Relaxed crystal structures

Cu2CdGeTe4 (I-42m), relaxed in HSEsol:
{"group": "I-42m", "cell": {"a": 6.123, "c": 11.871}, "sites": [["Cu", "4d", 0, 0.5, 0.25], ["Cd", "2a", 0, 0, 0], ["Ge", "2b", 0, 0, 0.5], ["Te", "8i", 0.2348, 0.2348, 0.3639]]}

Cu12Cd6ThGe5Te24 (C2), relaxed in HSEsol:
{"group": "C2", "cell": {"a": 19.312, "b": 12.08, "c": 12.384, "beta": 108.6}, "sites": [["Th", "2a", 0, 0.0019, 0], ["Ge", "2b", 0, 0.0005, 0.5], ["Ge", "4c", 0.3318, -0.0016, 0.1661], ["Ge", "4c", 0.3342, 0.0015, 0.6672], ["Cd", "2a", 0, 0.4986, 0], ["Cd", "2b", 0, 0.5018, 0.5], ["Cd", "4c", 0.1711, -0.0024, 0.3426], ["Cd", "4c", 0.1656, 0.002, 0.8277], ["Cu", "4c", 0.1696, 0.2585, 0.0865], ["Cu", "4c", 0.1674, 0.2517, 0.5841], ["Cu", "4c", 0.501, 0.2425, 0.2568], ["Cu", "4c", -0.0004, 0.2582, 0.2566], ["Cu", "4c", 0.3331, 0.2497, 0.4169], ["Cu", "4c", 0.3291, 0.2397, 0.9154], ["Te", "4c", 0.089, 0.1501, 0.1813], ["Te", "4c", 0.0773, 0.1377, 0.6539], ["Te", "4c", 0.4095, 0.1314, 0.3243], ["Te", "4c", 0.4121, 0.1345, 0.824], ["Te", "4c", 0.7495, 0.1307, 0.9894], ["Te", "4c", 0.7434, 0.1372, 0.4861], ["Te", "4c", 0.0875, 0.8473, 0.9113], ["Te", "4c", 0.0778, 0.8638, 0.4227], ["Te", "4c", 0.411, 0.864, 0.089], ["Te", "4c", 0.4106, 0.8694, 0.5841], ["Te", "4c", 0.7461, 0.8626, 0.7567], ["Te", "4c", 0.7469, 0.8697, 0.2592]]}

SrCu11Cd6AlGe5Te24 (P1), relaxed in r2SCAN:
{"group": "P1", "cell": {"a": 11.609, "b": 12.423, "c": 12.259, "alpha": 90.08, "beta": 57.95, "gamma": 105.49}, "sites": [["Sr", "1a", -0.0051, 0.0073, 0.0013], ["Ge", "1a", 0, 0.4991, 0.0011], ["Ge", "1a", 0.6672, 0.1755, 0.6631], ["Ge", "1a", 0.3461, 0.8337, 0.3294], ["Ge", "1a", 0.6674, 0.6671, 0.6667], ["Ge", "1a", 0.3262, 0.3356, 0.3416], ["Cd", "1a", -0.0058, 0.0037, 0.5073], ["Cd", "1a", 0, 0.506, 0.5008], ["Cd", "1a", 0.3465, 0.3449, 0.8238], ["Cd", "1a", 0.6692, 0.667, 0.1687], ["Cd", "1a", 0.3074, 0.8227, 0.8378], ["Cd", "1a", 0.6863, 0.1629, 0.1603], ["Al", "1a", 0.3465, 0.0927, 0.0845], ["Cu", "1a", 0.658, 0.9098, 0.4322], ["Cu", "1a", 0.3347, 0.5853, 0.0828], ["Cu", "1a", 0.6682, 0.4158, 0.4149], ["Cu", "1a", 0.0009, 0.258, 0.7405], ["Cu", "1a", 0.9995, 0.7435, 0.7415], ["Cu", "1a", 0.9995, 0.2568, 0.2679], ["Cu", "1a", -0.0027, 0.7447, 0.2553], ["Cu", "1a", 0.669, 0.4203, 0.9149], ["Cu", "1a", 0.3357, 0.5811, 0.5833], ["Cu", "1a", 0.6551, 0.912, 0.9128], ["Cu", "1a", 0.3412, 0.0837, 0.5697], ["Te", "1a", 0.1859, 0.1884, 0.0644], ["Te", "1a", 0.8213, 0.8225, 0.2453], ["Te", "1a", 0.1539, 0.6543, 0.064], ["Te", "1a", 0.848, 0.3417, 0.2165], ["Te", "1a", 0.8237, 0.3322, 0.7204], ["Te", "1a", 0.1831, 0.6742, 0.5416], ["Te", "1a", 0.8236, 0.8229, 0.7243], ["Te", "1a", 0.1755, 0.1759, 0.551], ["Te", "1a", 0.5037, 0.9919, 0.3836], ["Te", "1a", 0.4993, 0.0044, 0.8738], ["Te", "1a", 0.4915, 0.4885, 0.3912], ["Te", "1a", 0.5129, 0.5137, 0.8827], ["Te", "1a", 0.1711, 0.9134, 0.7541], ["Te", "1a", 0.8168, 0.0903, 0.9249], ["Te", "1a", 0.1567, 0.4202, 0.7843], ["Te", "1a", 0.8447, 0.5793, 0.9406], ["Te", "1a", 0.8187, 0.0864, 0.4547], ["Te", "1a", 0.1752, 0.91, 0.2795], ["Te", "1a", 0.8218, 0.5844, 0.4556], ["Te", "1a", 0.1784, 0.4207, 0.2806], ["Te", "1a", 0.4948, 0.7538, 0.1134], ["Te", "1a", 0.5068, 0.2457, 0.6044], ["Te", "1a", 0.5078, 0.2635, 0.1252], ["Te", "1a", 0.5002, 0.7403, 0.6223]]}

PbCu12Cd6Ge5Te24 (C2), relaxed in HSEsol:
{"group": "C2", "cell": {"a": 19.283, "b": 12.01, "c": 12.36, "beta": 108.71}, "sites": [["Pb", "2a", 0, -0.0006, 0], ["Ge", "2b", 0, 0.0001, 0.5], ["Ge", "4c", 0.3322, -0.001, 0.1668], ["Ge", "4c", 0.3339, 0.0006, 0.6662], ["Cd", "2a", 0, 0.499, 0], ["Cd", "2b", 0, 0.5012, 0.5], ["Cd", "4c", 0.168, 0.0005, 0.3363], ["Cd", "4c", 0.166, -0.0007, 0.8307], ["Cu", "4c", 0.1685, 0.2561, 0.0846], ["Cu", "4c", 0.1672, 0.2509, 0.5848], ["Cu", "4c", 0.4998, 0.246, 0.2535], ["Cu", "4c", 0, 0.2537, 0.254], ["Cu", "4c", 0.3333, 0.2497, 0.4185], ["Cu", "4c", 0.3309, 0.2427, 0.9153], ["Te", "4c", 0.0843, 0.147, 0.1686], ["Te", "4c", 0.078, 0.1361, 0.6555], ["Te", "4c", 0.4098, 0.1337, 0.3238], ["Te", "4c", 0.4121, 0.1346, 0.8227], ["Te", "4c", 0.7475, 0.1328, 0.9894], ["Te", "4c", 0.7444, 0.1362, 0.4876], ["Te", "4c", 0.0846, 0.8516, 0.9167], ["Te", "4c", 0.0778, 0.8645, 0.4215], ["Te", "4c", 0.4112, 0.8646, 0.0898], ["Te", "4c", 0.4109, 0.8666, 0.5856], ["Te", "4c", 0.7461, 0.8636, 0.756], ["Te", "4c", 0.7457, 0.8667, 0.2587]]}

Cu12Cd6Ge5PoTe24 (C2), relaxed in HSEsol:
{"group": "C2", "cell": {"a": 19.299, "b": 12.069, "c": 12.354, "beta": 108.66}, "sites": [["Po", "2a", 0, -0.0012, 0], ["Ge", "2b", 0, 0.0007, 0.5], ["Ge", "4c", 0.3312, -0.0006, 0.1667], ["Ge", "4c", 0.3332, 0.0002, 0.6657], ["Cd", "2a", 0, 0.4995, 0], ["Cd", "2b", 0, 0.5002, 0.5], ["Cd", "4c", 0.1674, 0.0024, 0.3355], ["Cd", "4c", 0.1641, -0.0021, 0.8307], ["Cu", "4c", 0.1697, 0.2591, 0.0858], ["Cu", "4c", 0.168, 0.2507, 0.5865], ["Cu", "4c", 0.501, 0.2418, 0.2571], ["Cu", "4c", -0.001, 0.2582, 0.2562], ["Cu", "4c", 0.3333, 0.2503, 0.4198], ["Cu", "4c", 0.3291, 0.2396, 0.9146], ["Te", "4c", 0.0859, 0.1553, 0.1741], ["Te", "4c", 0.0779, 0.1363, 0.6557], ["Te", "4c", 0.409, 0.1327, 0.325], ["Te", "4c", 0.4114, 0.1336, 0.8222], ["Te", "4c", 0.7496, 0.1314, 0.9898], ["Te", "4c", 0.7446, 0.1364, 0.4876], ["Te", "4c", 0.0863, 0.8423, 0.913], ["Te", "4c", 0.0777, 0.8655, 0.4209], ["Te", "4c", 0.4105, 0.866, 0.0897], ["Te", "4c", 0.4098, 0.8667, 0.5836], ["Te", "4c", 0.7472, 0.8642, 0.7566], ["Te", "4c", 0.7475, 0.8681, 0.2597]]}

BiCu12Cd5InGe5Te24 (C2), relaxed in HSEsol:
{"group": "C2", "cell": {"a": 19.273, "b": 12.112, "c": 12.361, "beta": 108.61}, "sites": [["Bi", "2a", 0, -0.0008, 0], ["Ge", "2b", 0, 0.0007, 0.5], ["Ge", "4c", 0.3302, 0.002, 0.1664], ["Ge", "4c", 0.3324, -0.0026, 0.6648], ["In", "2a", 0, 0.5005, 0], ["Cd", "2b", 0, 0.5, 0.5], ["Cd", "4c", 0.1679, 0.0032, 0.3364], ["Cd", "4c", 0.1623, -0.0021, 0.8301], ["Cu", "4c", 0.1695, 0.2583, 0.0871], ["Cu", "4c", 0.1675, 0.2508, 0.5857], ["Cu", "4c", 0.5004, 0.2437, 0.2563], ["Cu", "4c", 0.0004, 0.2567, 0.2556], ["Cu", "4c", 0.3334, 0.2497, 0.4187], ["Cu", "4c", 0.3297, 0.2414, 0.9161], ["Te", "4c", 0.0872, 0.1526, 0.1757], ["Te", "4c", 0.0775, 0.1371, 0.6554], ["Te", "4c", 0.4097, 0.132, 0.3254], ["Te", "4c", 0.4115, 0.1338, 0.8226], ["Te", "4c", 0.7505, 0.1314, 0.9918], ["Te", "4c", 0.7436, 0.1371, 0.4859], ["Te", "4c", 0.0862, 0.8442, 0.9128], ["Te", "4c", 0.0783, 0.865, 0.4215], ["Te", "4c", 0.4109, 0.8656, 0.089], ["Te", "4c", 0.4105, 0.8669, 0.5834], ["Te", "4c", 0.7463, 0.8633, 0.7566], ["Te", "4c", 0.7487, 0.8686, 0.2589]]}

AgCu11Cd6Ge5PoTe24 (P1), relaxed in HSEsol:
{"group": "P1", "cell": {"a": 11.41, "b": 12.38, "c": 12.118, "alpha": 90.01, "beta": 57.95, "gamma": 105.67}, "sites": [["Po", "1a", -0.0004, -0.0007, 0.9995], ["Ge", "1a", -0.0031, 0.4998, -0.0002], ["Ge", "1a", 0.6626, 0.1663, 0.6682], ["Ge", "1a", 0.3388, 0.8363, 0.3321], ["Ge", "1a", 0.669, 0.6652, 0.6637], ["Ge", "1a", 0.3323, 0.3315, 0.3363], ["Cd", "1a", 0, -0.0008, 0.5], ["Cd", "1a", -0.0021, 0.4998, 0.5052], ["Cd", "1a", 0.3331, 0.3339, 0.8319], ["Cd", "1a", 0.6672, 0.664, 0.1715], ["Cd", "1a", 0.3294, 0.8324, 0.8294], ["Cd", "1a", 0.6717, 0.1699, 0.1617], ["Cu", "1a", 0.3386, 0.0855, 0.0888], ["Cu", "1a", 0.6574, 0.9142, 0.4309], ["Ag", "1a", 0.3352, 0.5878, 0.0836], ["Cu", "1a", 0.6655, 0.414, 0.4177], ["Cu", "1a", 0.005, 0.2574, 0.7397], ["Cu", "1a", 0.9972, 0.7422, 0.7428], ["Cu", "1a", 0.9945, 0.2514, 0.2595], ["Cu", "1a", -0.0007, 0.7465, 0.2598], ["Cu", "1a", 0.6676, 0.4171, 0.9171], ["Cu", "1a", 0.334, 0.5804, 0.5821], ["Cu", "1a", 0.6624, 0.9193, 0.9069], ["Cu", "1a", 0.3419, 0.0856, 0.5707], ["Te", "1a", 0.1728, 0.1749, 0.0671], ["Te", "1a", 0.826, 0.8274, 0.2436], ["Te", "1a", 0.1458, 0.6612, 0.0555], ["Te", "1a", 0.8449, 0.3446, 0.2133], ["Te", "1a", 0.8181, 0.3222, 0.7253], ["Te", "1a", 0.1832, 0.6764, 0.5413], ["Te", "1a", 0.8219, 0.8213, 0.7224], ["Te", "1a", 0.1773, 0.1756, 0.5466], ["Te", "1a", 0.499, 0.9925, 0.3833], ["Te", "1a", 0.5002, 0.0098, 0.8801], ["Te", "1a", 0.489, 0.4866, 0.3919], ["Te", "1a", 0.5179, 0.5071, 0.8699], ["Te", "1a", 0.1704, 0.9134, 0.7559], ["Te", "1a", 0.8309, 0.0891, 0.9279], ["Te", "1a", 0.1554, 0.4225, 0.7867], ["Te", "1a", 0.8414, 0.5784, 0.9432], ["Te", "1a", 0.8192, 0.0873, 0.4573], ["Te", "1a", 0.1798, 0.9107, 0.2764], ["Te", "1a", 0.8228, 0.5836, 0.4548], ["Te", "1a", 0.1702, 0.407, 0.2887], ["Te", "1a", 0.5055, 0.7671, 0.1186], ["Te", "1a", 0.5078, 0.2435, 0.6095], ["Te", "1a", 0.4929, 0.2589, 0.1217], ["Te", "1a", 0.5058, 0.7391, 0.6146]]}
